Relaxed structures from a DFT study of Ag on Sn's site in free-standing monolayer SnO

They can include metastable forms and reference structures, such as a clean host or a free molecule. Learned potentials proposed many of the starting structures, and made any amorphous part.

A slab (AgO50Sn49, charge +2, net moment 1 μB), relaxed in r2SCAN+rVV10:
100
Lattice="18.7767 0 0 0 18.7767 0 0 0 18" pbc="T T F"
Sn 16.713 16.816 7.39
Sn 1.971 16.889 7.352
Sn 9.403 2.077 7.6
Sn 5.917 12.979 7.611
Sn 12.9 13.088 7.643
Sn 1.89 13.174 7.606
Sn 16.808 13.231 7.623
Sn 5.865 17.087 7.642
Sn 13.287 1.941 7.695
Sn 5.51 2.037 7.675
Sn 9.419 5.619 7.666
Sn 9.405 9.136 7.694
Sn 5.563 9.266 7.746
Sn 13.225 9.346 7.73
Sn 9.391 13.04 7.72
Sn 12.935 16.962 7.658
Sn 9.383 17.075 7.731
Sn 5.342 5.607 7.8
Sn 13.457 5.597 7.779
Sn 1.825 9.518 7.8
Sn 16.922 9.567 7.793
O 0.002 16.417 7.842
Sn 1.666 5.655 7.996
Sn 17.066 5.663 7.983
Sn 17.333 1.632 8.52
Sn 1.424 1.669 8.469
O 3.952 13.147 8.635
O 5.877 14.973 8.62
O 7.458 2.117 8.685
O 11.332 2.064 8.697
O 7.336 5.59 8.719
O 11.491 5.584 8.729
O 14.837 13.197 8.661
O 12.856 15.002 8.736
O 2.141 15.111 8.7
O 5.612 0.241 8.849
O 9.367 0.27 8.835
O 7.471 9.13 8.848
O 11.325 9.163 8.841
O 9.381 11.012 8.781
O 0.044 13.406 8.809
O 9.354 15.111 8.772
O 16.725 15.093 8.809
O 14.744 16.837 8.788
O 16.9 18.425 8.842
O 1.908 18.454 8.843
O 13.162 0.163 8.903
O 9.414 3.883 8.942
O 13.404 7.466 8.922
O 16.96 7.673 8.938
O 5.748 11.179 8.862
O 13.019 11.242 8.876
O 1.896 11.481 8.937
O 4.125 16.894 8.857
O 3.411 1.843 8.961
O 15.354 1.777 9.002
O 5.375 3.735 9.026
O 13.415 3.69 8.99
O 9.415 7.295 9.022
O 5.393 7.432 8.99
O 1.772 7.658 8.976
O 3.694 9.492 8.985
O 15.077 9.554 8.987
O 18.762 9.646 9.014
O 16.896 11.532 8.95
O 7.648 13.034 9.007
O 11.08 13.056 9.032
O 7.537 17.1 8.99
O 11.182 17.092 8.981
O 17.188 3.62 9.161
O 1.558 3.651 9.178
O 3.458 5.581 9.176
O 15.294 5.573 9.186
O 18.743 5.761 9.39
Sn 4.004 14.994 9.621
Sn 18.743 15.334 9.626
Sn 14.81 15.007 9.928
Sn 11.251 0.234 10.034
Sn 7.52 0.281 10.024
O 0.005 1.552 10.03
Sn 7.464 3.834 10.018
Sn 11.362 3.808 10.013
Sn 3.832 11.358 10.041
Sn 14.933 11.437 10.049
Sn 7.594 15.037 10.025
Sn 14.997 18.579 10.033
Sn 3.782 18.688 10.031
Sn 7.445 7.347 10.069
Sn 11.392 7.368 10.053
Sn 7.585 11.061 10.059
Sn 11.2 11.098 10.064
Sn 18.769 11.554 10.114
Sn 11.152 15.044 10.058
Sn 3.593 3.7 10.243
Sn 15.163 3.679 10.24
Sn 3.611 7.585 10.214
Sn 15.142 7.626 10.19
Sn 18.744 7.786 10.264
Ag 0.019 17.963 10.37
Sn 18.757 3.89 10.648

A slab (AgO50Sn49, charge +2, net moment 1 μB), relaxed in r2SCAN+rVV10:
100
Lattice="18.7767 0 0 0 18.7767 0 0 0 18" pbc="T T F"
Sn 2.034 16.84 7.418
Sn 16.754 16.783 7.372
Sn 9.459 2.068 7.593
Sn 12.88 13.06 7.625
Sn 1.977 13.234 7.644
Sn 16.843 13.2 7.593
Sn 5.499 1.978 7.674
Sn 13.341 1.957 7.7
Sn 9.43 5.602 7.666
Sn 13.17 9.356 7.742
Sn 12.939 16.93 7.659
Sn 5.836 17.052 7.729
Sn 5.334 5.547 7.77
Sn 13.457 5.639 7.798
Sn 9.34 9.134 7.759
Sn 5.582 9.252 7.785
Sn 1.892 9.541 7.79
Sn 16.947 9.584 7.772
Sn 9.383 17.088 7.77
Sn 9.207 13.064 7.929
O 0.016 16.406 7.87
Sn 1.656 5.633 7.971
Sn 17.057 5.711 7.988
Sn 5.994 13.105 8.009
Sn 1.392 1.644 8.489
Sn 17.3 1.64 8.494
O 7.482 2.089 8.631
O 14.839 13.144 8.606
O 11.396 2.083 8.709
O 7.336 5.541 8.687
O 11.489 5.595 8.742
O 12.844 14.936 8.737
O 4.05 13.19 8.768
O 0.053 13.37 8.779
O 5.966 15.047 8.83
O 16.727 15.048 8.772
O 2.116 15.09 8.807
O 14.728 16.785 8.794
O 16.861 18.422 8.811
O 13.176 0.132 8.856
O 5.606 0.244 8.925
O 9.44 0.29 8.852
O 9.438 3.862 8.939
O 1.814 7.652 8.932
O 7.437 9.079 8.944
O 11.253 9.193 8.896
O 15.05 9.573 8.918
O 9.275 11.019 8.877
O 5.815 11.197 8.932
O 12.969 11.25 8.901
O 9.315 15.113 8.854
O 4.076 16.888 8.899
O 1.872 18.447 8.881
O 3.381 1.828 8.956
O 15.333 1.783 9.035
O 5.377 3.687 9.013
O 13.449 3.738 8.984
O 9.391 7.267 9.04
O 5.382 7.372 8.957
O 13.357 7.507 8.961
O 16.981 7.734 8.961
O 3.75 9.494 9.025
O 0.054 9.671 8.97
O 1.973 11.511 8.96
O 16.913 11.503 8.951
O 10.995 13.038 9.014
O 11.199 17.049 9.021
O 17.151 3.652 9.129
O 3.45 5.53 9.14
O 7.578 17.172 9.052
O 1.52 3.635 9.166
O 15.294 5.651 9.211
O 18.745 5.785 9.374
O 7.626 13.07 9.418
Sn 18.767 15.298 9.637
Sn 14.837 14.953 9.901
Sn 11.304 0.238 10.037
Sn 7.549 0.331 10.044
O 18.723 1.562 10.026
Sn 7.466 3.79 9.988
Sn 11.386 3.813 10.018
Sn 14.941 11.432 10.022
Sn 3.926 15.067 9.985
Sn 15.001 18.542 10.019
Sn 7.414 7.253 10.084
Sn 11.364 7.365 10.083
Sn 11.167 11.103 10.086
Sn 3.83 11.365 10.088
Sn 0.023 11.563 10.096
Sn 11.165 15.041 10.066
Sn 3.757 18.671 10.064
Sn 3.582 3.665 10.226
Sn 15.175 3.719 10.248
Sn 3.617 7.535 10.196
Sn 15.139 7.684 10.192
Sn 0.012 7.815 10.24
Sn 7.565 10.967 10.238
Sn 7.624 15.213 10.232
Ag 18.743 17.943 10.354
Sn 18.726 3.893 10.628

A slab (AgO50Sn49, charge +2, net moment 1 μB), relaxed in r2SCAN+rVV10:
100
Lattice="18.7767 0 0 0 18.7767 0 0 0 18" pbc="T T F"
Sn 2.081 16.807 7.343
Sn 13.266 1.95 7.645
Sn 9.352 2.077 7.559
Sn 5.867 13.033 7.582
Sn 12.921 13.096 7.636
Sn 1.95 13.169 7.616
Sn 5.832 16.958 7.574
Sn 12.897 16.994 7.577
Sn 5.464 2.006 7.674
Sn 9.405 5.605 7.658
Sn 9.427 9.141 7.689
Sn 5.581 9.298 7.721
Sn 9.402 13.046 7.666
Sn 16.825 13.227 7.7
Sn 16.764 16.792 7.693
Sn 9.337 17.079 7.656
Sn 5.343 5.621 7.786
Sn 13.456 5.582 7.79
Sn 13.226 9.317 7.751
Sn 1.822 9.545 7.798
Sn 16.894 9.551 7.819
O 18.769 16.397 7.868
Sn 17.064 5.648 8.011
Sn 1.672 5.7 7.989
Sn 1.457 1.659 8.538
Sn 17.371 1.654 8.493
O 11.326 2.052 8.623
O 3.937 13.141 8.637
O 5.898 14.981 8.629
O 14.823 16.869 8.649
O 7.409 2.108 8.654
O 11.487 5.549 8.732
O 7.336 5.582 8.709
O 14.819 13.238 8.746
O 2.082 15.077 8.74
O 9.368 15.116 8.692
O 12.868 15.084 8.691
O 4.029 16.836 8.713
O 13.162 0.146 8.844
O 5.588 0.187 8.817
O 9.338 0.287 8.79
O 7.502 9.143 8.826
O 9.423 11.028 8.758
O 5.767 11.192 8.839
O 1.911 18.448 8.766
O 9.395 3.852 8.927
O 13.394 7.432 8.948
O 11.339 9.155 8.873
O 3.707 9.507 8.947
O 13.038 11.241 8.851
O 0.007 13.381 8.856
O 16.73 15.11 8.931
O 7.54 17.092 8.933
O 11.158 17.123 8.896
O 16.944 18.415 8.938
O 15.386 1.746 9.001
O 3.421 1.82 9.035
O 5.351 3.744 9.009
O 13.424 3.651 8.974
O 9.425 7.281 9.006
O 5.413 7.448 8.971
O 1.765 7.688 8.982
O 16.949 7.651 8.959
O 15.058 9.523 9.036
O 18.731 9.647 9.015
O 1.879 11.47 8.963
O 16.85 11.517 8.982
O 7.675 13.036 8.955
O 11.126 13.088 8.984
O 1.564 3.649 9.15
O 17.188 3.621 9.218
O 15.284 5.548 9.207
O 3.454 5.611 9.168
O 18.762 5.764 9.402
Sn 0.116 15.294 9.673
Sn 3.995 14.987 9.855
Sn 14.738 15.039 9.933
Sn 7.484 0.239 9.979
Sn 11.209 0.237 9.97
O 0.031 1.532 10.045
Sn 7.439 3.815 9.999
Sn 11.343 3.771 9.987
Sn 7.598 11.099 10.025
Sn 11.208 11.122 10.046
Sn 3.861 11.39 10.025
Sn 7.594 15.03 9.98
Sn 11.123 15.082 9.995
Sn 3.799 18.572 9.977
Sn 14.957 18.627 10.013
Sn 11.378 7.343 10.063
Sn 7.446 7.361 10.05
Sn 14.907 11.417 10.082
Sn 18.774 11.535 10.138
Sn 3.603 3.732 10.246
Sn 3.631 7.632 10.197
Sn 15.131 7.596 10.22
Sn 15.156 3.654 10.251
Sn 18.747 7.798 10.273
Ag 0.123 17.948 10.418
Sn 0.006 3.914 10.657

A slab (AgO50Sn49, charge +2, net moment 3 μB), relaxed in r2SCAN+rVV10:
100
Lattice="18.7767 0 0 0 18.7767 0 0 0 18" pbc="T T F"
Sn 16.752 16.964 7.521
Sn 2.051 16.794 7.631
Sn 16.815 13.184 7.841
Sn 9.346 9.233 7.928
Sn 13.253 9.215 7.941
Sn 13.023 12.928 7.906
Sn 5.817 13.121 7.921
Sn 1.837 13.302 7.867
Sn 5.917 16.814 7.946
Sn 5.637 1.821 7.975
Sn 9.335 2.04 8
Sn 13.25 5.624 7.994
Sn 17.137 5.631 8.043
Sn 5.396 5.674 7.986
Sn 9.26 5.7 7.964
Sn 17.052 9.388 7.987
Sn 5.485 9.494 7.964
Sn 1.811 9.591 8.011
Sn 9.487 12.988 7.974
Sn 9.493 16.957 8.049
Sn 13.108 2.085 8.069
Sn 1.887 5.658 8.064
O 18.693 16.564 8.102
Sn 12.999 17.1 8.13
Sn 1.799 1.61 8.351
Sn 17.005 1.763 8.354
O 16.485 15.266 8.843
O 3.8 13.26 8.874
O 13.019 14.907 8.929
O 11.27 5.675 9.001
O 11.331 9.169 9.01
O 7.386 9.332 9.046
O 16.927 11.35 9.032
O 4.011 16.745 8.958
O 16.61 18.573 9
O 9.42 0.151 9.145
O 5.463 3.7 9.106
O 15.26 5.594 9.135
O 7.244 5.708 9.094
O 1.877 7.622 9.054
O 5.352 7.612 9.096
O 15.189 9.314 9.143
O 9.443 11.025 9.125
O 13.196 11.077 9.119
O 14.948 13.091 9.068
O 18.541 13.482 9.096
O 9.556 14.965 9.075
O 1.905 15.14 9.094
O 1.97 18.437 9.06
O 5.752 18.716 9.145
O 3.704 1.66 9.21
O 7.471 1.966 9.179
O 15.142 2.017 9.211
O 11.19 2.135 9.178
O 1.862 3.537 9.2
O 17.14 3.694 9.223
O 9.247 3.944 9.23
O 13.314 7.409 9.227
O 17.12 7.5 9.18
O 3.601 9.648 9.231
O 5.649 11.357 9.205
O 1.732 11.6 9.153
O 11.288 12.931 9.24
O 7.722 13.027 9.188
O 5.893 14.922 9.151
O 13.095 0.309 9.278
O 9.281 7.457 9.271
O 0.052 9.541 9.32
O 7.705 16.889 9.28
O 13.215 3.871 9.351
O 0.18 5.601 9.397
O 3.608 5.599 9.375
O 11.277 17.018 9.371
O 0.002 1.656 9.469
O 14.423 16.942 9.684
Sn 18.678 15.414 9.885
Sn 14.82 14.977 10.011
Sn 3.874 14.997 10.199
Sn 3.85 18.49 10.241
Sn 7.361 3.851 10.33
Sn 11.281 7.439 10.308
Sn 7.324 7.539 10.306
Sn 11.293 11.008 10.31
Sn 7.555 11.158 10.324
Sn 15.068 11.18 10.279
Sn 3.718 11.515 10.298
Sn 18.703 11.519 10.338
Sn 11.289 14.92 10.331
Ag 18.68 18.161 10.254
Sn 7.573 0.054 10.371
Sn 14.953 0.065 10.441
Sn 11.197 0.228 10.429
Sn 3.745 3.67 10.391
Sn 11.182 3.946 10.372
Sn 15.119 3.857 10.41
Sn 15.193 7.472 10.352
Sn 0.121 7.614 10.429
Sn 3.636 7.658 10.375
Sn 7.698 14.926 10.357
Sn 0.109 3.714 10.479

A slab (AgO50Sn49, net moment 1 μB), relaxed in r2SCAN+rVV10:
100
Lattice="18.7767 0 0 0 18.7767 0 0 0 18" pbc="T T F"
Sn 2.054 1.985 7.529
Sn 16.739 1.983 7.523
Sn 5.823 1.828 7.801
Sn 12.947 1.82 7.792
Sn 16.842 5.548 7.776
Sn 1.936 5.552 7.782
Sn 5.845 5.705 7.78
Sn 9.39 5.725 7.827
Sn 12.933 5.697 7.769
Sn 5.565 9.441 7.84
Sn 13.217 9.446 7.834
Sn 9.393 9.62 7.796
Sn 9.387 13.167 7.803
Sn 9.38 16.725 7.777
Sn 5.486 16.823 7.818
Sn 13.279 16.824 7.821
Sn 9.383 1.723 7.863
Sn 1.828 9.228 7.909
Sn 16.943 9.228 7.905
Sn 5.372 13.16 7.877
Sn 13.405 13.172 7.875
O 0.005 2.322 8.047
Sn 1.731 13.12 7.996
Sn 17.05 13.121 7.993
Sn 1.592 17.091 8.173
Sn 17.196 17.093 8.221
O 3.929 5.624 8.828
O 14.845 5.612 8.821
O 1.969 0.304 8.868
O 16.82 0.303 8.873
O 14.726 1.943 8.939
O 2.07 3.699 8.945
O 9.389 3.697 8.877
O 16.708 3.691 8.936
O 5.902 3.809 8.865
O 12.874 3.796 8.852
O 9.396 7.761 8.89
O 7.479 9.605 8.936
O 11.312 9.608 8.937
O 7.342 13.171 8.854
O 11.437 13.18 8.854
O 7.448 16.708 8.87
O 11.319 16.71 8.864
O 4.053 1.952 8.958
O 18.774 5.404 8.953
O 5.75 7.571 8.996
O 13.032 7.567 8.978
O 1.801 11.119 9.042
O 16.969 11.124 9.032
O 5.429 11.3 9.045
O 13.354 11.312 9.035
O 3.53 16.949 9.041
O 15.254 16.956 9.049
O 9.382 18.533 8.986
O 5.633 18.631 8.981
O 13.14 18.626 8.989
O 7.577 1.722 9.121
O 11.194 1.715 9.115
O 7.676 5.748 9.124
O 11.11 5.743 9.121
O 1.879 7.302 9.077
O 16.888 7.298 9.069
O 18.77 9.162 9.134
O 3.703 9.264 9.061
O 15.071 9.266 9.065
O 9.393 11.453 9.115
O 9.385 14.9 9.083
O 5.407 15.026 9.081
O 13.37 15.038 9.089
O 1.686 15.089 9.097
O 17.103 15.101 9.098
O 3.528 13.153 9.203
O 15.255 13.167 9.199
O -0.002 13.047 9.324
O 0.01 17.121 9.626
Sn 0.002 3.457 9.81
Sn 3.742 0.14 10.11
Sn 15.029 0.148 10.107
Sn 3.948 3.778 10.069
Sn 14.828 3.769 10.057
Sn 7.416 14.954 10.139
Sn 11.35 14.959 10.139
Ag 0.016 0.679 10.185
Sn 7.614 3.757 10.167
Sn 11.166 3.753 10.162
Sn 18.771 7.242 10.231
Sn 3.831 7.389 10.161
Sn 14.942 7.383 10.153
Sn 7.587 7.684 10.16
Sn 11.203 7.682 10.154
Sn 7.42 11.388 10.156
Sn 11.364 11.394 10.153
Sn 7.499 18.566 10.159
Sn 11.265 18.565 10.158
Sn 18.773 11.075 10.307
Sn 3.633 11.182 10.261
Sn 15.144 11.188 10.256
Sn 3.586 15.085 10.266
Sn 15.191 15.084 10.269
Sn 0.012 15.04 10.477

A slab (AgO50Sn49, net moment 1 μB), relaxed in r2SCAN+rVV10:
100
Lattice="18.7767 0 0 0 18.7767 0 0 0 18" pbc="T T F"
Sn 2.06 1.93 7.649
Sn 16.703 1.981 7.641
Sn 5.877 1.843 7.903
Sn 12.91 1.914 7.902
Sn 1.918 5.479 7.902
Sn 16.908 5.507 7.902
Sn 5.745 5.708 7.883
Sn 9.356 5.811 7.913
Sn 13.017 5.753 7.889
Sn 5.47 9.444 7.931
Sn 13.282 9.393 7.93
Sn 9.361 9.55 7.879
Sn 9.402 13.065 7.913
Sn 13.328 13.074 7.942
Sn 9.429 16.722 7.931
Sn 5.669 16.83 7.915
Sn 13.138 16.843 7.911
Sn 1.853 17.121 7.921
Sn 16.859 17.13 7.903
Sn 9.398 1.841 7.963
Sn 17.04 9.233 8.01
Sn 1.789 9.262 8.012
Sn 5.46 13.147 7.95
Sn 16.941 13.11 7.962
Sn 1.816 13.162 7.971
O 18.771 2.223 8.199
O 16.694 0.251 8.924
O 2.03 0.218 8.966
O 4.09 1.898 9.036
O 14.684 1.976 9.049
O 5.871 3.82 8.974
O 9.374 3.847 8.976
O 12.905 3.897 9
O 3.859 5.581 8.999
O 14.944 5.633 8.959
O 11.331 9.519 8.956
O 7.391 9.556 8.978
O 11.412 13.036 8.985
O 7.395 13.083 8.979
O 16.906 15.121 9.003
O 3.738 16.947 9.037
O 9.425 18.622 9.035
O 13.012 18.718 9.018
O 2.073 3.603 9.064
O 16.728 3.652 9.073
O 0.036 5.338 9.108
O 11.139 5.845 9.14
O 1.842 7.304 9.112
O 17.007 7.301 9.145
O 5.603 7.589 9.096
O 9.344 7.777 9.081
O 17.038 11.204 9.075
O 1.76 11.256 9.067
O 5.405 11.296 9.144
O 13.266 14.946 9.099
O 1.802 15.163 9.056
O 7.575 16.703 9.091
O 11.281 16.708 9.121
O 15.019 16.958 9.088
O 18.724 17.036 9.057
O 5.788 18.661 9.064
O 7.578 5.817 9.166
O 13.146 7.585 9.157
O 3.596 9.329 9.202
O 15.201 9.276 9.153
O 13.36 11.211 9.152
O 9.381 11.314 9.22
O 15.189 13.115 9.213
O 3.577 13.203 9.203
O 18.758 13.246 9.231
O 9.427 14.807 9.172
O 5.545 14.991 9.158
O 7.634 1.822 9.251
O 11.163 1.871 9.256
O 0.037 9.236 9.344
Ag 18.744 0.477 10.038
Sn 0.009 3.381 9.968
Sn 18.731 15.206 10.027
Sn 3.826 0.083 10.186
Sn 14.939 0.134 10.18
Sn 3.941 3.709 10.19
Sn 14.85 3.78 10.191
Sn 7.596 3.838 10.265
Sn 11.159 3.878 10.266
Sn 3.746 7.399 10.273
Sn 15.055 7.399 10.275
Sn 7.486 7.699 10.256
Sn 11.226 7.697 10.259
Sn 15.178 11.188 10.325
Sn 3.602 11.26 10.331
Sn 7.406 11.305 10.253
Sn 11.359 11.262 10.251
Sn 7.493 14.891 10.272
Sn 11.345 14.868 10.266
Sn 3.685 15.128 10.289
Sn 15.081 15.085 10.275
Sn 7.59 18.638 10.282
Sn 11.24 18.67 10.279
Sn 0.04 7.224 10.353
Sn 0.011 11.197 10.359

A slab (AgO50Sn49, net moment 1 μB), relaxed in r2SCAN+rVV10:
100
Lattice="18.7767 0 0 0 18.7767 0 0 0 18" pbc="T T F"
Sn 16.71 1.998 7.712
Sn 16.621 16.615 7.686
Sn 2.002 16.805 7.727
Sn 1.864 1.867 7.775
Sn 5.68 1.865 7.923
Sn 13.186 1.962 7.895
Sn 5.535 5.501 7.916
Sn 1.844 5.584 7.922
Sn 9.373 5.615 7.902
Sn 13.219 5.799 7.892
Sn 16.965 5.79 7.907
Sn 5.553 9.327 7.903
Sn 9.238 9.274 7.864
Sn 13.124 9.384 7.904
Sn 13.005 12.97 7.893
Sn 9.316 13.087 7.899
Sn 16.895 13.059 7.902
Sn 1.994 13.233 7.899
Sn 5.724 13.223 7.896
Sn 13.041 16.814 7.9
Sn 5.808 17.014 7.91
Sn 9.521 1.958 7.963
Sn 1.953 9.454 7.963
Sn 17.053 9.488 7.977
Sn 9.49 16.987 7.968
O 18.65 16.611 8.607
O 16.568 18.641 8.607
O 18.594 1.932 8.82
O 16.832 3.858 8.935
O 3.874 16.948 8.941
O 1.9 18.68 8.888
O 13.181 0.005 8.976
O 3.704 1.814 8.972
O 1.798 3.635 9.046
O 13.248 3.927 9.012
O 7.436 5.536 9.024
O 11.314 5.738 9.007
O 5.515 7.381 9.036
O 1.911 7.5 9.035
O 11.136 9.306 8.958
O 15.104 9.458 9.006
O 9.229 11.136 9.005
O 5.643 11.282 8.977
O 14.918 12.982 8.976
O 0.084 13.231 9.008
O 12.994 14.839 9.008
O 9.412 15.029 9.016
O 7.611 1.931 9.057
O 15.019 1.949 9.113
O 3.663 5.5 9.137
O 15.106 5.839 9.076
O 9.274 7.433 9.113
O 17.053 7.644 9.147
O 7.364 9.266 9.102
O 2.019 11.405 9.087
O 11.118 12.982 9.112
O 3.901 13.278 9.089
O 16.752 14.872 9.083
O 1.988 15.11 9.095
O 5.798 15.149 9.051
O 14.861 16.703 9.068
O 5.712 0.071 9.18
O 9.555 0.121 9.153
O 11.423 2.003 9.158
O 5.586 3.656 9.17
O 9.477 3.823 9.168
O 0.024 5.627 9.154
O 13.173 7.629 9.179
O 3.773 9.398 9.202
O 0.169 9.506 9.21
O 13.033 11.14 9.18
O 17.001 11.325 9.22
O 7.526 13.153 9.17
O 11.307 16.896 9.228
O 7.664 17.035 9.157
Ag 18.596 18.639 9.211
Sn 18.75 15.094 10.12
Sn 15.042 18.711 10.112
Sn 18.685 3.662 10.168
Sn 15.065 3.876 10.215
Sn 7.397 7.403 10.245
Sn 11.213 7.535 10.24
Sn 11.107 11.12 10.24
Sn 7.442 11.199 10.24
Sn 14.887 14.854 10.215
Sn 3.876 15.141 10.224
Sn 3.711 18.757 10.175
Sn 7.622 0.106 10.314
Sn 11.405 0.067 10.303
Sn 3.665 3.626 10.262
Sn 7.523 3.751 10.281
Sn 11.388 3.897 10.26
Sn 3.725 7.438 10.278
Sn 0.108 7.547 10.313
Sn 15.094 7.641 10.279
Sn 14.996 11.238 10.269
Sn 0.136 11.406 10.306
Sn 3.854 11.356 10.263
Sn 11.217 14.916 10.265
Sn 7.597 15.076 10.275

A slab (AgO50Sn49, charge +1), relaxed in r2SCAN+rVV10:
100
Lattice="18.7767 0 0 0 18.7767 0 0 0 18" pbc="T T F"
Sn 2.038 16.812 7.393
Sn 16.747 16.814 7.392
Sn 9.384 2.064 7.564
Sn 9.39 5.614 7.637
Sn 5.863 13.068 7.626
Sn 12.913 13.076 7.623
Sn 1.949 13.224 7.623
Sn 16.828 13.23 7.621
Sn 5.82 16.957 7.638
Sn 12.953 16.961 7.634
Sn 5.482 1.971 7.663
Sn 13.29 1.964 7.659
Sn 9.393 9.14 7.673
Sn 5.564 9.32 7.714
Sn 13.217 9.322 7.714
Sn 9.389 13.052 7.697
Sn 9.384 17.063 7.693
Sn 5.333 5.601 7.76
Sn 13.446 5.593 7.758
Sn 1.842 9.558 7.772
Sn 16.926 9.559 7.772
O 0.005 16.429 7.867
Sn 1.688 5.664 7.96
Sn 17.085 5.659 7.959
Sn 1.439 1.645 8.472
Sn 17.344 1.641 8.478
O 7.444 2.088 8.649
O 11.326 2.083 8.644
O 7.317 5.583 8.689
O 11.465 5.577 8.69
O 3.94 13.16 8.666
O 14.835 13.172 8.663
O 5.904 14.987 8.693
O 12.869 14.996 8.691
O 9.386 15.109 8.734
O 9.382 0.272 8.795
O 7.469 9.138 8.817
O 11.318 9.14 8.82
O 9.392 11.005 8.759
O 5.76 11.204 8.85
O 13.02 11.212 8.843
O 0 13.387 8.808
O 2.079 15.09 8.783
O 16.703 15.096 8.783
O 4.056 16.851 8.82
O 14.724 16.855 8.807
O 1.901 18.446 8.835
O 16.885 18.444 8.839
O 5.606 0.198 8.853
O 13.168 0.197 8.857
O 9.388 3.874 8.904
O 5.391 7.444 8.925
O 13.39 7.44 8.918
O 1.795 7.668 8.93
O 16.973 7.663 8.924
O 1.887 11.487 8.931
O 16.883 11.494 8.927
O 11.205 17.098 8.947
O 3.421 1.821 8.96
O 15.358 1.813 8.954
O 5.37 3.716 8.974
O 13.405 3.705 8.972
O 9.393 7.286 8.991
O 3.705 9.517 8.95
O 15.069 9.519 8.958
O 18.77 9.638 8.979
O 7.678 13.04 9.003
O 11.1 13.045 9.001
O 7.564 17.094 8.952
O 1.574 3.642 9.137
O 17.205 3.636 9.14
O 3.474 5.58 9.141
O 15.301 5.569 9.14
O 18.774 5.765 9.351
Sn 0.003 15.319 9.634
Sn 3.959 14.998 9.913
Sn 14.818 15.006 9.908
Sn 7.516 0.242 9.985
Sn 11.253 0.241 9.983
O 0.006 1.565 10.012
Sn 7.437 3.809 9.973
Sn 11.339 3.803 9.971
Sn 7.417 7.354 10.025
Sn 11.368 7.352 10.024
Sn 7.585 11.09 10.033
Sn 11.198 11.095 10.032
Sn 3.841 11.405 10.023
Sn 14.933 11.414 10.022
Sn 7.609 15.041 10.019
Sn 11.165 15.045 10.017
Sn 3.787 18.61 10.01
Sn 14.99 18.608 10.006
Sn 18.773 11.555 10.088
Sn 3.603 3.69 10.205
Sn 15.171 3.681 10.203
Sn 3.627 7.616 10.162
Sn 15.147 7.611 10.161
Sn 18.772 7.793 10.224
Ag 0.007 17.955 10.342
Sn 0.002 3.89 10.608

A slab (AgO50Sn49, charge +1, net moment 2 μB), relaxed in r2SCAN+rVV10:
100
Lattice="18.7767 0 0 0 18.7767 0 0 0 18" pbc="T T F"
Sn 2.053 16.807 7.573
Sn 16.712 16.786 7.574
Sn 9.374 9.176 7.833
Sn 12.951 13.041 7.823
Sn 5.82 13.064 7.812
Sn 16.862 13.235 7.811
Sn 1.934 13.251 7.807
Sn 5.597 1.955 7.926
Sn 13.195 1.957 7.922
Sn 9.408 2.059 7.881
Sn 5.412 5.62 7.932
Sn 9.39 5.654 7.873
Sn 13.368 5.657 7.926
Sn 5.52 9.328 7.875
Sn 13.243 9.348 7.876
Sn 1.812 9.544 7.946
Sn 16.992 9.558 7.944
Sn 9.377 13.004 7.874
Sn 5.882 16.929 7.857
Sn 12.902 16.893 7.861
Sn 9.396 16.992 7.94
Sn 1.753 5.662 8.011
Sn 17.019 5.685 8.007
O 18.77 16.522 8.107
Sn 1.735 1.681 8.31
Sn 17.009 1.684 8.308
O 7.358 5.635 8.936
O 11.425 5.659 8.932
O 11.32 9.194 8.944
O 3.905 13.182 8.876
O 14.883 13.152 8.868
O 12.876 14.927 8.929
O 5.904 14.964 8.91
O 9.384 15.008 8.944
O 16.743 18.496 8.95
O 9.409 0.214 9.045
O 7.505 2.076 9.006
O 11.309 2.08 9.024
O 7.428 9.182 8.954
O 9.368 10.994 8.977
O 5.682 11.197 9.028
O 0.015 13.409 8.998
O 2.067 15.126 8.976
O 16.715 15.102 8.981
O 4.081 16.842 8.98
O 14.694 16.808 8.997
O 2.004 18.5 8.966
O 5.705 0.133 9.082
O 13.081 0.108 9.053
O 17.023 3.644 9.135
O 13.334 3.794 9.147
O 5.403 7.47 9.099
O 13.367 7.506 9.106
O 1.775 7.603 9.052
O 17.017 7.628 9.053
O 3.648 9.488 9.129
O 15.139 9.509 9.101
O 13.081 11.193 9.062
O 1.868 11.489 9.077
O 16.943 11.486 9.097
O 3.618 1.811 9.179
O 15.14 1.814 9.203
O 1.725 3.631 9.152
O 5.456 3.764 9.174
O 9.404 3.92 9.163
O 3.526 5.598 9.233
O 15.251 5.639 9.235
O 9.381 7.38 9.184
O 0.02 9.598 9.229
O 7.634 12.99 9.155
O 11.117 12.976 9.152
O 7.613 17.016 9.218
O 11.178 16.991 9.224
O 18.77 5.644 9.341
O 18.756 1.673 9.472
Sn 0.002 15.339 9.856
Sn 3.949 15.008 10.108
Sn 14.834 14.974 10.117
Sn 7.466 3.863 10.246
Sn 11.337 3.881 10.242
Sn 7.409 7.431 10.219
Sn 11.357 7.448 10.217
Sn 7.537 11.074 10.208
Sn 11.209 11.07 10.213
Sn 3.799 11.394 10.203
Sn 14.991 11.386 10.208
Sn 11.159 14.944 10.24
Sn 7.609 14.962 10.234
Ag 18.759 18.105 10.196
Sn 3.835 18.595 10.184
Sn 14.93 18.578 10.183
Sn 7.564 0.168 10.265
Sn 11.241 0.155 10.263
Sn 15.112 3.764 10.349
Sn 3.614 7.586 10.307
Sn 15.168 7.619 10.303
Sn 0.019 11.555 10.282
Sn 3.657 3.737 10.354
Sn 18.76 3.742 10.427
Sn 0.007 7.68 10.351
